Relaxed structures from a DFT study of these cases:
- a single Ir adatom on W(110)
- a 2-atom Ir cluster on W(110)
- a 3-atom Ir cluster on W(110)
- a 4-atom Ir cluster on W(110)
- a 5-atom Ir cluster on W(110)
- a 6-atom Ir cluster on W(110)

They can include metastable forms and reference structures, such as a clean host or a free molecule. Learned potentials proposed many of the starting structures, and made any amorphous part.

A slab (Ir6W96), relaxed in r2SCAN+rVV10 with the first 48 atoms held:
102
Lattice="10.9521 -7.7443 0 7.3014 10.3257 0 0 0 25.2" pbc="T T F"
W 7.301 -5.163 2
W 10.039 -5.163 2
W 3.651 -2.581 2
W 6.389 -2.581 2
W 9.127 -2.581 2
W 11.865 -2.581 2
W 0 0 2
W 2.738 0 2
W 5.476 0 2
W 8.214 0 2
W 10.952 0 2
W 13.69 0 2
W 1.825 2.581 2
W 4.563 2.581 2
W 7.301 2.581 2
W 10.039 2.581 2
W 12.778 2.581 2
W 15.516 2.581 2
W 3.651 5.163 2
W 6.389 5.163 2
W 9.127 5.163 2
W 11.865 5.163 2
W 5.476 7.744 2
W 8.214 7.744 2
W 9.127 -6.454 4.236
W 5.476 -3.872 4.236
W 8.214 -3.872 4.236
W 10.952 -3.872 4.236
W 1.825 -1.291 4.236
W 4.563 -1.291 4.236
W 7.301 -1.291 4.236
W 10.039 -1.291 4.236
W 12.778 -1.291 4.236
W 0.913 1.291 4.236
W 3.651 1.291 4.236
W 6.389 1.291 4.236
W 9.127 1.291 4.236
W 11.865 1.291 4.236
W 14.603 1.291 4.236
W 2.738 3.872 4.236
W 5.476 3.872 4.236
W 8.214 3.872 4.236
W 10.952 3.872 4.236
W 13.69 3.872 4.236
W 4.563 6.454 4.236
W 7.301 6.454 4.236
W 10.039 6.454 4.236
W 6.389 9.035 4.236
W 7.326 -5.174 6.492
W 10.078 -5.154 6.463
W 6.345 -2.598 6.464
W 9.088 -2.59 6.463
W 11.84 -2.57 6.492
W 14.585 -2.577 6.481
W 0.014 -0.001 6.517
W 2.741 0.002 6.524
W 5.472 -0.002 6.524
W 8.2 0.001 6.516
W 10.927 0.002 6.503
W 13.648 -0.015 6.461
W 16.388 -0.019 6.451
W 1.868 2.598 6.464
W 4.607 2.592 6.464
W 7.342 2.594 6.454
W 10.079 2.6 6.451
W 12.82 2.597 6.46
W 15.54 2.579 6.504
W 6.385 5.163 6.471
W 9.13 5.163 6.471
W 11.882 5.158 6.481
W 8.173 7.732 6.454
W 10.908 7.734 6.464
W 8.204 -3.885 8.616
W 10.962 -3.859 8.617
W 13.708 -3.841 8.63
W 15.464 -1.323 8.616
W 5.519 3.879 8.623
W 8.259 3.889 8.618
W 11.004 3.904 8.616
W 7.256 6.436 8.618
W 9.996 6.446 8.623
W 12.759 6.423 8.63
W 9.258 -6.39 8.73
W 4.402 -1.378 8.739
W 7.15 -1.379 8.728
W 9.906 -1.353 8.729
W 12.684 -1.277 8.722
W 14.542 1.212 8.681
W 17.227 1.189 8.711
W 1.064 1.379 8.729
W 3.811 1.378 8.739
W 6.544 1.374 8.737
W 9.24 1.392 8.709
W 11.925 1.369 8.681
W 13.783 3.86 8.722
W 8.971 8.95 8.737
Ir 2.717 0.01 10.502
Ir 5.486 -0.005 10.502
Ir 8.245 -0.023 10.498
Ir 11.006 0.02 10.5
Ir 15.455 2.564 10.501
Ir 18.213 2.607 10.499

A slab (Ir6W96, net moment 0.7 μB), relaxed in r2SCAN+rVV10 with the first 48 atoms held:
102
Lattice="10.9521 -7.7443 0 7.3014 10.3257 0 0 0 25.2" pbc="T T F"
W 7.301 -5.163 2
W 10.039 -5.163 2
W 3.651 -2.581 2
W 6.389 -2.581 2
W 9.127 -2.581 2
W 11.865 -2.581 2
W 0 0 2
W 2.738 0 2
W 5.476 0 2
W 8.214 0 2
W 10.952 0 2
W 13.69 0 2
W 1.825 2.581 2
W 4.563 2.581 2
W 7.301 2.581 2
W 10.039 2.581 2
W 12.778 2.581 2
W 15.516 2.581 2
W 3.651 5.163 2
W 6.389 5.163 2
W 9.127 5.163 2
W 11.865 5.163 2
W 5.476 7.744 2
W 8.214 7.744 2
W 9.127 -6.454 4.236
W 5.476 -3.872 4.236
W 8.214 -3.872 4.236
W 10.952 -3.872 4.236
W 1.825 -1.291 4.236
W 4.563 -1.291 4.236
W 7.301 -1.291 4.236
W 10.039 -1.291 4.236
W 12.778 -1.291 4.236
W 0.913 1.291 4.236
W 3.651 1.291 4.236
W 6.389 1.291 4.236
W 9.127 1.291 4.236
W 11.865 1.291 4.236
W 14.603 1.291 4.236
W 2.738 3.872 4.236
W 5.476 3.872 4.236
W 8.214 3.872 4.236
W 10.952 3.872 4.236
W 13.69 3.872 4.236
W 4.563 6.454 4.236
W 7.301 6.454 4.236
W 10.039 6.454 4.236
W 6.389 9.035 4.236
W 11.879 -2.556 6.438
W 13.672 -0.018 6.44
W 10.95 -7.743 6.525
W 7.312 -5.168 6.526
W 10.054 -5.142 6.473
W 6.386 -2.592 6.512
W 9.138 -2.563 6.462
W 2.728 -0.001 6.516
W 5.459 -0.005 6.501
W 8.197 0.002 6.476
W 10.935 0.01 6.466
W 16.412 -0.016 6.46
W 1.845 2.599 6.462
W 4.581 2.586 6.453
W 7.306 2.581 6.471
W 10.034 2.584 6.472
W 12.769 2.564 6.458
W 15.508 2.562 6.476
W 3.664 5.158 6.464
W 6.396 5.156 6.47
W 9.138 5.163 6.479
W 11.884 5.159 6.5
W 8.193 7.736 6.467
W 10.951 7.742 6.52
W 11.038 -3.761 8.65
W 7.275 -1.285 8.641
W 12.768 -1.274 8.588
W 10.023 -1.249 8.623
W 14.525 1.184 8.644
W 6.401 1.302 8.644
W 9.111 1.298 8.642
W 11.823 1.287 8.621
W 2.788 3.899 8.608
W 5.504 3.858 8.625
W 8.217 3.875 8.636
W 10.949 3.86 8.638
W 4.574 6.42 8.622
W 7.3 6.43 8.624
W 10.053 6.441 8.638
W 9.148 -6.451 8.736
W 11.933 -6.344 8.723
W 8.277 -3.775 8.735
W 4.511 -1.291 8.738
W 3.717 1.344 8.707
W 13.623 3.785 8.725
W 6.341 8.949 8.739
W 9.024 8.978 8.748
W 5.562 -3.925 8.78
Ir 10.165 -5.01 10.544
Ir 2.57 0.119 10.504
Ir 15.439 2.418 10.541
Ir 7.502 -5.305 10.562
Ir 10.793 -7.609 10.663
Ir 9.149 -6.465 12.342

A slab (Ir6W96), relaxed in RPBE with the first 48 atoms held:
102
Lattice="11.0765 -7.8323 0 7.3843 10.443 0 0 0 25.4863" pbc="T T F"
W 7.384 -5.222 2.023
W 10.153 -5.222 2.023
W 3.692 -2.61 2.023
W 6.462 -2.61 2.023
W 9.231 -2.61 2.023
W 12 -2.61 2.023
W 0 0 2.023
W 2.769 0 2.023
W 5.538 0 2.023
W 8.307 0 2.023
W 11.076 0 2.023
W 13.846 0 2.023
W 1.846 2.61 2.023
W 4.615 2.61 2.023
W 7.384 2.61 2.023
W 10.153 2.61 2.023
W 12.923 2.61 2.023
W 15.692 2.61 2.023
W 3.693 5.222 2.023
W 6.462 5.222 2.023
W 9.231 5.222 2.023
W 12 5.222 2.023
W 5.538 7.832 2.023
W 8.307 7.832 2.023
W 9.231 -6.527 4.284
W 5.538 -3.916 4.284
W 8.307 -3.916 4.284
W 11.076 -3.916 4.284
W 1.846 -1.306 4.284
W 4.615 -1.306 4.284
W 7.384 -1.306 4.284
W 10.153 -1.306 4.284
W 12.923 -1.306 4.284
W 0.923 1.306 4.284
W 3.692 1.306 4.284
W 6.462 1.306 4.284
W 9.231 1.306 4.284
W 12 1.306 4.284
W 14.769 1.306 4.284
W 2.769 3.916 4.284
W 5.538 3.916 4.284
W 8.307 3.916 4.284
W 11.076 3.916 4.284
W 13.846 3.916 4.284
W 4.615 6.527 4.284
W 7.384 6.527 4.284
W 10.153 6.527 4.284
W 6.462 9.138 4.284
W 10.196 -5.213 6.536
W 6.415 -2.627 6.536
W 9.188 -2.619 6.536
W 13.801 -0.016 6.53
W 16.572 -0.019 6.522
W 1.893 2.627 6.536
W 4.663 2.621 6.536
W 7.429 2.622 6.525
W 10.196 2.63 6.522
W 12.968 2.627 6.53
W 6.458 5.221 6.541
W 9.234 5.222 6.541
W 8.263 7.821 6.525
W 11.029 7.822 6.536
W 7.412 -5.234 6.565
W 11.972 -2.598 6.565
W 14.75 -2.606 6.551
W 0.016 -0.001 6.596
W 2.773 0.002 6.604
W 5.535 -0.003 6.604
W 8.292 0.001 6.596
W 11.049 0.003 6.58
W 15.719 2.608 6.58
W 12.018 5.217 6.551
W 8.297 -3.93 8.706
W 11.086 -3.902 8.706
W 13.866 -3.883 8.718
W 15.637 -1.337 8.704
W 5.585 3.924 8.711
W 8.356 3.935 8.707
W 11.131 3.949 8.704
W 7.336 6.508 8.707
W 10.106 6.519 8.711
W 12.902 6.494 8.718
W 9.373 -6.463 8.831
W 4.438 -1.398 8.84
W 7.219 -1.397 8.831
W 10.011 -1.369 8.831
W 12.83 -1.292 8.813
W 14.705 1.226 8.776
W 17.415 1.197 8.811
W 1.088 1.397 8.831
W 3.87 1.398 8.841
W 6.633 1.396 8.84
W 9.355 1.414 8.812
W 12.065 1.385 8.776
W 13.939 3.903 8.813
W 9.06 9.048 8.839
Ir 11.042 -7.809 10.617
Ir 2.755 0.008 10.618
Ir 5.553 -0.007 10.618
Ir 8.342 -0.023 10.617
Ir 11.143 0.014 10.62
Ir 15.621 2.6 10.62

A slab (Ir6W96), relaxed in PBEsol with the first 48 atoms held:
102
Lattice="10.9275 -7.7269 0 7.285 10.3025 0 0 0 25.1433" pbc="T T F"
W 7.285 -5.151 1.995
W 10.017 -5.151 1.995
W 3.643 -2.575 1.995
W 6.375 -2.575 1.995
W 9.106 -2.575 1.995
W 11.838 -2.575 1.995
W 0 0 1.995
W 2.732 0 1.995
W 5.464 0 1.995
W 8.195 0 1.995
W 10.927 0 1.995
W 13.659 0 1.995
W 1.821 2.575 1.995
W 4.553 2.575 1.995
W 7.285 2.575 1.995
W 10.017 2.575 1.995
W 12.749 2.575 1.995
W 15.481 2.575 1.995
W 3.643 5.151 1.995
W 6.375 5.151 1.995
W 9.106 5.151 1.995
W 11.838 5.151 1.995
W 5.464 7.727 1.995
W 8.195 7.727 1.995
W 9.106 -6.439 4.227
W 5.464 -3.863 4.227
W 8.195 -3.863 4.227
W 10.927 -3.863 4.227
W 1.821 -1.288 4.227
W 4.553 -1.288 4.227
W 7.285 -1.288 4.227
W 10.017 -1.288 4.227
W 12.749 -1.288 4.227
W 0.911 1.288 4.227
W 3.643 1.288 4.227
W 6.375 1.288 4.227
W 9.106 1.288 4.227
W 11.838 1.288 4.227
W 14.57 1.288 4.227
W 2.732 3.863 4.227
W 5.464 3.863 4.227
W 8.195 3.863 4.227
W 10.927 3.863 4.227
W 13.659 3.863 4.227
W 4.553 6.439 4.227
W 7.285 6.44 4.227
W 10.017 6.44 4.227
W 6.375 9.015 4.227
W 10.058 -5.142 6.446
W 6.328 -2.593 6.446
W 9.065 -2.585 6.446
W 13.617 -0.016 6.44
W 16.35 -0.02 6.43
W 1.867 2.593 6.446
W 4.599 2.586 6.445
W 7.329 2.587 6.435
W 10.058 2.596 6.43
W 12.791 2.591 6.44
W 8.152 7.716 6.435
W 10.881 7.716 6.445
W 7.312 -5.164 6.475
W 11.811 -2.562 6.475
W 14.551 -2.571 6.461
W 0.016 -0.001 6.501
W 2.736 0.003 6.51
W 5.46 -0.003 6.51
W 8.18 0.001 6.501
W 10.902 0.004 6.489
W 15.506 2.572 6.489
W 11.857 5.147 6.461
W 6.371 5.15 6.452
W 9.11 5.153 6.452
W 8.184 -3.88 8.595
W 10.939 -3.847 8.595
W 13.68 -3.826 8.606
W 15.428 -1.325 8.591
W 5.509 3.872 8.599
W 8.24 3.885 8.595
W 10.98 3.901 8.591
W 7.241 6.418 8.595
W 9.972 6.431 8.599
W 12.728 6.402 8.606
W 9.259 -6.372 8.704
W 4.363 -1.381 8.714
W 7.106 -1.385 8.703
W 9.863 -1.355 8.703
W 12.647 -1.264 8.699
W 14.498 1.196 8.656
W 17.163 1.178 8.688
W 1.09 1.385 8.703
W 3.832 1.381 8.714
W 6.558 1.376 8.715
W 9.245 1.398 8.687
W 11.91 1.38 8.656
W 13.761 3.84 8.699
W 8.923 8.926 8.715
Ir 10.909 -7.707 10.456
Ir 2.723 0.008 10.46
Ir 5.474 -0.008 10.46
Ir 8.215 -0.02 10.455
Ir 10.955 0.031 10.458
Ir 15.453 2.544 10.458

A slab (Ir6W96), relaxed in RPBE with the first 48 atoms held:
102
Lattice="11.0765 -7.8323 0 7.3843 10.443 0 0 0 25.4863" pbc="T T F"
W 7.384 -5.222 2.023
W 10.153 -5.222 2.023
W 3.692 -2.61 2.023
W 6.462 -2.61 2.023
W 9.231 -2.61 2.023
W 12 -2.61 2.023
W 0 0 2.023
W 2.769 0 2.023
W 5.538 0 2.023
W 8.307 0 2.023
W 11.076 0 2.023
W 13.846 0 2.023
W 1.846 2.61 2.023
W 4.615 2.61 2.023
W 7.384 2.61 2.023
W 10.153 2.61 2.023
W 12.923 2.61 2.023
W 15.692 2.61 2.023
W 3.693 5.222 2.023
W 6.462 5.222 2.023
W 9.231 5.222 2.023
W 12 5.222 2.023
W 5.538 7.832 2.023
W 8.307 7.832 2.023
W 9.231 -6.527 4.284
W 5.538 -3.916 4.284
W 8.307 -3.916 4.284
W 11.076 -3.916 4.284
W 1.846 -1.306 4.284
W 4.615 -1.306 4.284
W 7.384 -1.306 4.284
W 10.153 -1.306 4.284
W 12.923 -1.306 4.284
W 0.923 1.306 4.284
W 3.692 1.306 4.284
W 6.462 1.306 4.284
W 9.231 1.306 4.284
W 12 1.306 4.284
W 14.769 1.306 4.284
W 2.769 3.916 4.284
W 5.538 3.916 4.284
W 8.307 3.916 4.284
W 11.076 3.916 4.284
W 13.846 3.916 4.284
W 4.615 6.527 4.284
W 7.384 6.527 4.284
W 10.153 6.527 4.284
W 6.462 9.138 4.284
W 9.243 -2.593 6.532
W 12.014 -2.586 6.507
W 8.289 0.002 6.548
W 11.059 0.01 6.536
W 13.827 -0.019 6.508
W 16.596 -0.015 6.529
W 1.866 2.628 6.534
W 4.633 2.616 6.521
W 7.39 2.611 6.542
W 10.149 2.615 6.544
W 12.915 2.592 6.528
W 3.706 5.216 6.533
W 6.47 5.215 6.54
W 8.283 7.825 6.539
W 11.071 -7.829 6.607
W 7.397 -5.228 6.605
W 10.17 -5.2 6.55
W 6.46 -2.622 6.586
W 2.756 0 6.595
W 5.519 -0.005 6.574
W 15.683 2.591 6.553
W 9.242 5.224 6.551
W 12.021 5.218 6.575
W 11.075 7.831 6.595
W 11.166 -3.802 8.748
W 7.36 -1.294 8.731
W 10.141 -1.261 8.71
W 12.914 -1.29 8.676
W 14.687 1.193 8.74
W 6.477 1.322 8.734
W 9.217 1.313 8.732
W 11.957 1.299 8.709
W 2.822 3.946 8.697
W 5.568 3.904 8.714
W 8.311 3.917 8.727
W 11.071 3.901 8.727
W 4.623 6.49 8.708
W 7.379 6.5 8.713
W 10.164 6.514 8.727
W 9.253 -6.521 8.848
W 12.076 -6.411 8.829
W 8.378 -3.811 8.834
W 4.564 -1.304 8.829
W 3.766 1.367 8.799
W 13.774 3.821 8.823
W 6.403 9.042 8.838
W 9.115 9.078 8.849
W 5.629 -3.97 8.872
Ir 2.627 0.113 10.617
Ir 10.269 -5.054 10.67
Ir 15.599 2.451 10.664
Ir 14.946 5.094 10.675
Ir 10.908 -7.705 10.768
Ir 9.242 -6.534 12.492

A slab (Ir6W96), relaxed in PBEsol with the first 48 atoms held:
102
Lattice="10.9275 -7.7269 0 7.285 10.3025 0 0 0 25.1433" pbc="T T F"
W 7.285 -5.151 1.995
W 10.017 -5.151 1.995
W 3.643 -2.575 1.995
W 6.375 -2.575 1.995
W 9.106 -2.575 1.995
W 11.838 -2.575 1.995
W 0 0 1.995
W 2.732 0 1.995
W 5.464 0 1.995
W 8.195 0 1.995
W 10.927 0 1.995
W 13.659 0 1.995
W 1.821 2.575 1.995
W 4.553 2.575 1.995
W 7.285 2.575 1.995
W 10.017 2.575 1.995
W 12.749 2.575 1.995
W 15.481 2.575 1.995
W 3.643 5.151 1.995
W 6.375 5.151 1.995
W 9.106 5.151 1.995
W 11.838 5.151 1.995
W 5.464 7.727 1.995
W 8.195 7.727 1.995
W 9.106 -6.439 4.227
W 5.464 -3.863 4.227
W 8.195 -3.863 4.227
W 10.927 -3.863 4.227
W 1.821 -1.288 4.227
W 4.553 -1.288 4.227
W 7.285 -1.288 4.227
W 10.017 -1.288 4.227
W 12.749 -1.288 4.227
W 0.911 1.288 4.227
W 3.643 1.288 4.227
W 6.375 1.288 4.227
W 9.106 1.288 4.227
W 11.838 1.288 4.227
W 14.57 1.288 4.227
W 2.732 3.863 4.227
W 5.464 3.863 4.227
W 8.195 3.863 4.227
W 10.927 3.863 4.227
W 13.659 3.863 4.227
W 4.553 6.439 4.227
W 7.285 6.44 4.227
W 10.017 6.44 4.227
W 6.375 9.015 4.227
W 9.117 -2.558 6.441
W 11.852 -2.551 6.417
W 10.91 0.01 6.446
W 13.641 -0.018 6.418
W 16.375 -0.016 6.437
W 1.842 2.593 6.441
W 4.571 2.579 6.431
W 12.741 2.559 6.436
W 3.657 5.146 6.442
W 6.383 5.144 6.45
W 8.173 7.719 6.449
W 10.923 -7.725 6.515
W 7.297 -5.156 6.514
W 10.033 -5.13 6.458
W 6.371 -2.586 6.496
W 2.72 0 6.505
W 5.446 -0.006 6.482
W 8.177 0.001 6.457
W 7.291 2.575 6.451
W 10.012 2.58 6.453
W 15.472 2.556 6.46
W 11.859 5.149 6.485
W 9.118 5.153 6.46
W 10.926 7.726 6.503
W 11.021 -3.741 8.62
W 7.258 -1.273 8.616
W 12.742 -1.272 8.562
W 10.004 -1.241 8.598
W 14.484 1.168 8.614
W 6.395 1.302 8.618
W 9.094 1.295 8.614
W 11.793 1.282 8.596
W 10.919 3.849 8.612
W 2.786 3.896 8.585
W 5.493 3.852 8.598
W 8.2 3.865 8.609
W 4.562 6.399 8.595
W 7.279 6.409 8.598
W 10.03 6.425 8.614
W 9.126 -6.436 8.718
W 11.92 -6.314 8.703
W 8.273 -3.753 8.71
W 4.495 -1.28 8.711
W 3.723 1.356 8.678
W 13.587 3.759 8.699
W 6.305 8.915 8.713
W 8.984 8.948 8.724
W 5.56 -3.919 8.754
Ir 7.478 -5.288 10.521
Ir 10.136 -4.985 10.514
Ir 2.563 0.124 10.458
Ir 15.386 2.414 10.512
Ir 10.754 -7.591 10.61
Ir 9.122 -6.446 12.298
